Relaxed structures from a DFT study of F on As's site in GaAs (F-43m)

They can include metastable forms, forms that only their symmetry keeps from distorting, and reference structures, such as a clean host or a free molecule. Many lattices were held, and may come from another functional. Learned potentials proposed many of the starting structures, and made any amorphous part.

A supercell with the defect (107 As, 1 F and 108 Ga atoms), relaxed in r2SCAN:
216
Lattice="0 0 -17.0037 17.0042 0 0 0 -17.0043 0" pbc="T T T"
Ga 2.878 -14.104 -16.959
Ga 5.692 -11.317 -16.998
Ga 2.842 -8.518 -16.995
Ga 8.524 -8.497 -16.999
Ga 14.157 -8.519 -17.001
Ga 5.693 -5.701 -16.991
Ga 16.991 -5.736 -16.987
Ga 14.227 -2.785 -16.99
As 15.809 -1.325 -15.81
As 4.149 -1.439 -15.689
As 1.437 -15.552 -15.623
As 7.067 -15.6 -15.591
As 12.775 -15.596 -15.6
As 9.919 -12.771 -15.587
As 4.283 -12.7 -15.555
As 15.589 -12.744 -15.588
As 1.417 -9.921 -15.58
As 7.107 -9.909 -15.579
As 12.742 -9.929 -15.583
As 4.258 -7.099 -15.579
As 9.931 -7.067 -15.586
As 15.567 -7.118 -15.566
As 7.082 -4.249 -15.591
As 12.784 -4.221 -15.596
As 9.921 -1.416 -15.59
As 1.378 -4.324 -15.548
Ga 14.292 -0.016 -14.29
Ga 2.811 -16.997 -14.206
Ga 0.002 -14.172 -14.189
Ga 5.672 -14.17 -14.166
Ga 11.347 -14.19 -14.173
Ga 8.512 -11.345 -14.166
Ga 14.167 -11.34 -14.166
Ga -0.002 -8.518 -14.155
Ga 5.682 -8.507 -14.156
Ga 11.336 -8.497 -14.169
Ga 8.507 -5.656 -14.165
Ga 14.17 -5.658 -14.169
Ga 5.614 -2.834 -14.224
Ga 11.354 -2.823 -14.175
Ga 16.989 -2.786 -14.226
Ga 8.493 -0.006 -14.178
Ga 2.84 -11.317 -14.146
Ga 2.846 -5.701 -14.144
As 4.247 -15.6 -12.771
As 9.919 -15.598 -12.757
As 15.601 -15.596 -12.774
As 1.421 -12.76 -12.759
As 12.753 -12.763 -12.753
As 9.922 -9.919 -12.752
As 12.753 -7.079 -12.753
As 4.247 -4.249 -12.755
As 9.926 -4.238 -12.755
As 15.596 -4.223 -12.782
As 1.417 -1.416 -12.77
As 7.053 -1.426 -12.785
As 12.815 -1.396 -12.815
As 7.091 -12.759 -12.747
As 4.258 -9.909 -12.731
As 15.584 -9.929 -12.742
As 1.413 -7.096 -12.739
As 7.091 -7.076 -12.747
Ga 0.001 -5.645 -11.35
Ga 14.175 -2.823 -11.353
Ga 11.362 -0.008 -11.362
Ga 2.834 -14.185 -11.345
Ga 8.507 -14.18 -11.331
Ga 14.174 -14.189 -11.347
Ga 0.002 -11.353 -11.334
Ga 5.672 -11.346 -11.326
Ga 11.338 -11.341 -11.337
Ga 2.838 -8.497 -11.313
Ga 8.505 -8.503 -11.333
Ga 14.17 -8.497 -11.335
Ga 5.673 -5.656 -11.331
Ga 11.336 -5.662 -11.335
Ga 2.83 -2.825 -11.341
Ga 8.492 -2.828 -11.346
Ga 0.006 -0.003 -11.344
Ga 5.66 -0.006 -11.345
As 1.417 -15.593 -9.919
As 7.081 -15.598 -9.919
As 12.756 -15.598 -9.919
As 4.251 -12.771 -9.919
As 9.919 -12.756 -9.919
As 15.587 -12.77 -9.919
As 1.418 -9.929 -9.919
As 7.086 -9.919 -9.916
As 12.753 -9.919 -9.921
As 4.252 -7.067 -9.907
As 9.919 -7.082 -9.919
As 15.587 -7.068 -9.929
As 1.417 -4.241 -9.919
As 7.083 -4.238 -9.912
As 12.755 -4.239 -9.926
As 4.247 -1.416 -9.917
As 9.918 -1.413 -9.92
As 15.59 -1.416 -9.921
Ga 0.001 -14.185 -8.492
Ga 5.665 -14.189 -8.491
Ga 11.332 -14.18 -8.506
Ga 2.833 -11.353 -8.504
Ga 8.501 -11.34 -8.5
Ga 14.167 -11.345 -8.511
Ga 5.669 -8.497 -8.502
Ga 11.334 -8.502 -8.504
Ga 17.001 -8.498 -8.522
Ga 8.503 -5.662 -8.502
Ga 14.167 -5.656 -8.505
Ga 2.833 -5.644 -8.486
Ga 0.004 -2.826 -8.497
Ga 5.663 -2.823 -8.484
Ga 11.346 -2.828 -8.492
Ga 2.828 -0.003 -8.493
Ga 8.476 -0.008 -8.476
Ga 14.177 -0.006 -8.493
As 4.238 -15.596 -7.064
As 9.919 -15.598 -7.082
As 15.59 -15.6 -7.068
As 1.414 -12.758 -7.081
As 7.085 -12.763 -7.085
As 12.747 -12.758 -7.091
As 4.254 -9.929 -7.096
As 9.917 -9.919 -7.085
As 15.581 -9.911 -7.104
As 1.421 -7.095 -7.097
As 7.085 -7.079 -7.085
As 12.748 -7.077 -7.09
As 4.242 -4.221 -7.054
As 9.912 -4.238 -7.083
As 15.592 -4.248 -7.082
As 1.416 -1.416 -7.069
As 12.784 -1.427 -7.055
As 7.023 -1.396 -7.023
Ga 2.833 -14.17 -5.65
Ga 8.492 -14.189 -5.664
Ga 14.167 -14.169 -5.671
Ga 5.672 -11.34 -5.671
Ga 11.327 -11.345 -5.671
Ga 17 -11.319 -5.69
Ga 2.837 -8.519 -5.682
Ga 8.503 -8.497 -5.668
Ga 14.158 -8.507 -5.68
Ga 5.668 -5.658 -5.668
Ga 11.333 -5.656 -5.672
Ga 16.993 -5.698 -5.689
Ga 8.485 -2.823 -5.663
Ga 11.345 -0.006 -5.661
Ga 0.022 -16.997 -5.632
Ga 2.848 -2.784 -5.611
Ga 14.224 -2.834 -5.615
Ga 5.548 -0.016 -5.546
As 9.919 -12.77 -4.251
As 15.557 -12.702 -4.281
As 1.417 -9.921 -4.258
As 7.096 -9.929 -4.254
As 12.734 -9.911 -4.258
As 4.271 -7.117 -4.271
As 9.909 -7.068 -4.251
As 15.58 -7.099 -4.258
As 1.458 -4.32 -4.284
As 1.398 -15.553 -4.22
As 7.064 -15.596 -4.237
As 12.77 -15.6 -4.248
As 4.25 -12.744 -4.25
As 7.055 -4.223 -4.242
As 12.757 -4.248 -4.246
As 9.917 -1.416 -4.248
As 15.689 -1.441 -4.149
As 4.029 -1.324 -4.03
Ga 16.962 -14.109 -2.877
Ga 14.206 -16.997 -2.813
Ga 5.649 -14.171 -2.832
Ga 11.346 -14.184 -2.833
Ga 8.504 -11.353 -2.832
Ga 2.829 -11.334 -2.828
Ga 14.148 -11.319 -2.838
Ga 5.683 -8.518 -2.836
Ga 11.316 -8.498 -2.837
Ga 16.998 -8.517 -2.841
Ga 2.85 -5.736 -2.847
Ga 14.148 -5.699 -2.845
Ga 8.487 -5.645 -2.833
Ga 0.023 -3.066 -2.81
Ga 5.612 -2.786 -2.849
Ga 11.341 -2.826 -2.829
Ga 8.494 -0.003 -2.828
Ga 2.41 -16.922 -2.413
As 4.289 -4.323 -1.456
As 4.215 -15.552 -1.397
As 9.919 -15.593 -1.417
As 15.618 -15.553 -1.436
As 7.079 -12.759 -1.413
As 12.757 -12.759 -1.42
As 1.417 -12.749 -1.417
As 4.258 -9.921 -1.417
As 9.919 -9.929 -1.416
As 15.58 -9.921 -1.417
As 1.418 -7.115 -1.416
As 7.098 -7.096 -1.42
As 12.741 -7.095 -1.413
As 15.554 -4.321 -1.375
As 9.919 -4.241 -1.417
F 1.421 -2.593 -1.408
As 7.068 -1.416 -1.417
As 12.769 -1.416 -1.418
Ga 0.422 -16.922 -0.425
Ga 5.631 -16.997 -0.023
Ga 8.493 -14.185 0
Ga 14.188 -14.17 -0.001
Ga 11.334 -11.353 -0.001
Ga 0.006 -11.334 -0.005
Ga 11.352 -5.644 -0.001
Ga 2.814 -3.072 -0.019
Ga 8.497 -2.825 -0.004
Ga 11.346 -0.003 -0.006
